Relaxed surfaces of In2Cr3Hf3Tl4Se16 (P2)

Miller indices refer to the conventional cell with roughly a = 13.2 Å, b = 7.6 Å, c = 8.9 Å, beta = 119.4°. A slab's termination, or an adsorbate's site, needn't be the most stable one. Unless it was free, the lattice is the bulk crystal's, which may come from another functional.

A (001) slab with H added as an adsorbate (6 Cr, 1 H, 6 Hf, 4 In, 32 Se and 8 Tl atoms, net moment 0.1 μB), relaxed in r2SCAN with the first 36 atoms held:
57
Lattice="15.2063 0 0 7.6031 13.2037 0 0 0 22.9591" pbc="T T F"
Tl 7.619 8.814 6.53
Tl 15.222 8.814 6.53
Tl 3.739 2.187 6.599
Tl 11.342 2.187 6.599
Se 5.626 1.066 8.724
Se 13.229 1.066 8.724
Se 5.739 7.709 8.656
Se 13.342 7.709 8.656
Se 9.482 7.797 8.69
Se 17.085 7.797 8.69
Se 7.68 10.937 8.667
Se 15.283 10.937 8.667
Se 11.335 11.073 8.744
Se 18.938 11.073 8.744
Se 2.016 1.186 8.843
Se 9.619 1.186 8.843
Se 3.731 4.326 8.777
Se 7.643 4.348 8.771
Se 11.334 4.326 8.777
Se 15.246 4.348 8.771
In 0.043 0 10.23
Cr 3.81 0 10.23
In 7.646 0 10.23
Cr 11.413 0 10.23
Hf 7.649 6.602 10.23
In 11.379 6.602 10.23
Hf 15.252 6.602 10.23
In 18.982 6.602 10.23
Cr 9.517 9.917 10.18
Cr 17.12 9.917 10.18
Hf 13.285 9.981 10.176
Hf 20.888 9.981 10.176
Hf 5.682 3.223 10.283
Hf 13.285 3.223 10.283
Cr 1.914 3.287 10.279
Cr 9.517 3.287 10.279
Se 9.625 12.022 11.615
Se 17.218 12.02 11.616
Se 3.677 2.1 11.674
Se 11.338 2.142 11.717
Se 7.643 8.845 11.688
Se 15.242 8.849 11.688
Se 11.334 8.868 11.677
Se 18.938 8.873 11.682
Se 13.214 12.142 11.734
Se 20.836 12.137 11.736
Se 7.634 2.26 11.807
Se 15.291 2.275 11.791
Se 9.486 5.409 11.765
Se 17.088 5.389 11.766
Se 5.72 5.462 11.809
Se 13.335 5.503 11.8
H 3.699 2.101 13.142
Tl 11.338 10.925 13.847
Tl 7.681 4.428 13.92
Tl 15.156 4.437 13.917
Tl 18.94 11.02 13.853

A (001) slab with H added as an adsorbate (6 Cr, 1 H, 6 Hf, 4 In, 32 Se and 8 Tl atoms, net moment 0.1 μB), relaxed in r2SCAN with the first 36 atoms held:
57
Lattice="15.2063 0 0 7.6031 13.2037 0 0 0 22.9591" pbc="T T F"
Tl 7.619 8.814 6.53
Tl 15.222 8.814 6.53
Tl 3.739 2.187 6.599
Tl 11.342 2.187 6.599
Se 5.626 1.066 8.724
Se 13.229 1.066 8.724
Se 5.739 7.709 8.656
Se 13.342 7.709 8.656
Se 9.482 7.797 8.69
Se 17.085 7.797 8.69
Se 7.68 10.937 8.667
Se 15.283 10.937 8.667
Se 11.335 11.073 8.744
Se 18.938 11.073 8.744
Se 2.016 1.186 8.843
Se 9.619 1.186 8.843
Se 3.731 4.326 8.777
Se 7.643 4.348 8.771
Se 11.334 4.326 8.777
Se 15.246 4.348 8.771
In 0.043 0 10.23
Cr 3.81 0 10.23
In 7.646 0 10.23
Cr 11.413 0 10.23
Hf 7.649 6.602 10.23
In 11.379 6.602 10.23
Hf 15.252 6.602 10.23
In 18.982 6.602 10.23
Cr 9.517 9.917 10.18
Cr 17.12 9.917 10.18
Hf 13.285 9.981 10.176
Hf 20.888 9.981 10.176
Hf 5.682 3.223 10.283
Hf 13.285 3.223 10.283
Cr 1.914 3.287 10.279
Cr 9.517 3.287 10.279
Se 17.228 12.015 11.622
Se 3.739 2.126 11.707
Se 11.345 2.131 11.717
Se 11.34 8.85 11.691
Se 7.657 8.859 11.674
Se 15.25 8.851 11.722
Se 18.945 8.886 11.683
Se 13.249 12.141 11.743
Se 20.881 12.142 11.74
Se 15.309 2.223 11.784
Se 7.68 2.264 11.79
Se 9.486 5.407 11.766
Se 17.087 5.408 11.768
Se 5.738 5.5 11.8
Se 13.359 5.485 11.817
Se 9.888 11.867 11.857
H 8.669 12.568 12.322
Tl 13.234 9.923 13.847
Tl 7.622 4.39 13.921
Tl 15.252 4.356 13.919
Tl 18.964 11.026 13.853

A (001) slab with OH added as an adsorbate (6 Cr, 1 H, 6 Hf, 4 In, 1 O, 32 Se and 8 Tl atoms), relaxed in r2SCAN with the first 36 atoms held:
58
Lattice="15.2063 0 0 7.6031 13.2037 0 0 0 22.9591" pbc="T T F"
Tl 7.619 8.814 6.53
Tl 15.222 8.814 6.53
Tl 3.739 2.187 6.599
Tl 11.342 2.187 6.599
Se 5.626 1.066 8.724
Se 13.229 1.066 8.724
Se 5.739 7.709 8.656
Se 13.342 7.709 8.656
Se 9.482 7.797 8.69
Se 17.085 7.797 8.69
Se 7.68 10.937 8.667
Se 15.283 10.937 8.667
Se 11.335 11.073 8.744
Se 18.938 11.073 8.744
Se 2.016 1.186 8.843
Se 9.619 1.186 8.843
Se 3.731 4.326 8.777
Se 7.643 4.348 8.771
Se 11.334 4.326 8.777
Se 15.246 4.348 8.771
In 0.043 0 10.23
Cr 3.81 0 10.23
In 7.646 0 10.23
Cr 11.413 0 10.23
Hf 7.649 6.602 10.23
In 11.379 6.602 10.23
Hf 15.252 6.602 10.23
In 18.982 6.602 10.23
Cr 9.517 9.917 10.18
Cr 17.12 9.917 10.18
Hf 13.285 9.981 10.176
Hf 20.888 9.981 10.176
Hf 5.682 3.223 10.283
Hf 13.285 3.223 10.283
Cr 1.914 3.287 10.279
Cr 9.517 3.287 10.279
O 6.637 8.428 11.37
Se 9.621 12.031 11.594
Se 17.21 12.019 11.608
Se 3.741 2.125 11.718
Se 11.347 2.109 11.716
Se 9.506 5.308 11.732
Se 15.164 8.841 11.706
Se 18.855 8.898 11.686
Se 13.22 12.108 11.741
Se 7.68 2.25 11.789
Se 15.282 2.263 11.793
Se 17.086 5.411 11.767
Se 5.752 5.461 11.828
Se 13.339 5.487 11.803
Se 20.886 12.081 11.758
Se 11.281 8.775 11.926
H 6.067 8.077 12.07
Se 8.846 8.621 12.11
Tl 7.674 4.325 13.928
Tl 15.229 4.385 13.922
Tl 18.887 11.076 13.855
Tl 11.303 11.313 13.915

A (001) slab with OH added as an adsorbate (6 Cr, 1 H, 6 Hf, 4 In, 1 O, 32 Se and 8 Tl atoms, net moment 0.1 μB), relaxed in r2SCAN with the first 36 atoms held:
58
Lattice="15.2063 0 0 7.6031 13.2037 0 0 0 22.9591" pbc="T T F"
Tl 7.619 8.814 6.53
Tl 15.222 8.814 6.53
Tl 3.739 2.187 6.599
Tl 11.342 2.187 6.599
Se 5.626 1.066 8.724
Se 13.229 1.066 8.724
Se 5.739 7.709 8.656
Se 13.342 7.709 8.656
Se 9.482 7.797 8.69
Se 17.085 7.797 8.69
Se 7.68 10.937 8.667
Se 15.283 10.937 8.667
Se 11.335 11.073 8.744
Se 18.938 11.073 8.744
Se 2.016 1.186 8.843
Se 9.619 1.186 8.843
Se 3.731 4.326 8.777
Se 7.643 4.348 8.771
Se 11.334 4.326 8.777
Se 15.246 4.348 8.771
In 0.043 0 10.23
Cr 3.81 0 10.23
In 7.646 0 10.23
Cr 11.413 0 10.23
Hf 7.649 6.602 10.23
In 11.379 6.602 10.23
Hf 15.252 6.602 10.23
In 18.982 6.602 10.23
Cr 9.517 9.917 10.18
Cr 17.12 9.917 10.18
Hf 13.285 9.981 10.176
Hf 20.888 9.981 10.176
Hf 5.682 3.223 10.283
Hf 13.285 3.223 10.283
Cr 1.914 3.287 10.279
Cr 9.517 3.287 10.279
Se 9.627 11.978 11.587
Se 17.225 12.018 11.616
Se 11.209 2.144 11.681
Se 17.097 5.424 11.748
Se 7.634 8.853 11.688
Se 11.334 8.873 11.68
Se 15.248 8.852 11.685
Se 18.946 8.891 11.689
Se 13.227 12.134 11.733
Se 20.859 12.195 11.744
Se 7.6 2.252 11.813
Se 9.482 5.414 11.769
Se 5.726 5.474 11.797
Se 13.343 5.517 11.791
Se 3.716 2.001 11.893
O 14.16 2.323 11.885
Se 1.313 2.05 12.275
H 13.628 1.723 12.423
Tl 7.645 4.422 13.92
Tl 15.24 4.388 13.876
Tl 11.354 10.971 13.853
Tl 18.915 11.006 13.858

A (001) slab (6 Cr, 6 Hf, 4 In, 32 Se and 8 Tl atoms), relaxed in r2SCAN with the first 36 atoms held:
56
Lattice="15.2063 0 0 7.6031 13.2037 0 0 0 22.9591" pbc="T T F"
Tl 7.619 8.814 6.53
Tl 15.222 8.814 6.53
Tl 3.739 2.187 6.599
Tl 11.342 2.187 6.599
Se 5.626 1.066 8.724
Se 13.229 1.066 8.724
Se 5.739 7.709 8.656
Se 13.342 7.709 8.656
Se 9.482 7.797 8.69
Se 17.085 7.797 8.69
Se 7.68 10.937 8.667
Se 15.283 10.937 8.667
Se 11.335 11.073 8.744
Se 18.938 11.073 8.744
Se 2.016 1.186 8.843
Se 9.619 1.186 8.843
Se 3.731 4.326 8.777
Se 7.643 4.348 8.771
Se 11.334 4.326 8.777
Se 15.246 4.348 8.771
In 0.043 0 10.23
Cr 3.81 0 10.23
In 7.646 0 10.23
Cr 11.413 0 10.23
Hf 7.649 6.602 10.23
In 11.379 6.602 10.23
Hf 15.252 6.602 10.23
In 18.982 6.602 10.23
Cr 9.517 9.917 10.18
Cr 17.12 9.917 10.18
Hf 13.285 9.981 10.176
Hf 20.888 9.981 10.176
Hf 5.682 3.223 10.283
Hf 13.285 3.223 10.283
Cr 1.914 3.287 10.279
Cr 9.517 3.287 10.279
Se 9.62 12.017 11.617
Se 17.223 12.018 11.617
Se 3.731 2.132 11.716
Se 11.335 2.132 11.717
Se 7.644 8.856 11.688
Se 11.335 8.878 11.683
Se 15.247 8.855 11.688
Se 18.938 8.878 11.683
Se 13.23 12.137 11.736
Se 20.832 12.137 11.736
Se 7.68 2.267 11.792
Se 15.282 2.267 11.792
Se 9.483 5.408 11.769
Se 17.087 5.408 11.769
Se 5.74 5.496 11.804
Se 13.344 5.495 11.804
Tl 7.62 4.39 13.931
Tl 15.225 4.39 13.93
Tl 11.343 11.02 13.863
Tl 18.944 11.019 13.862
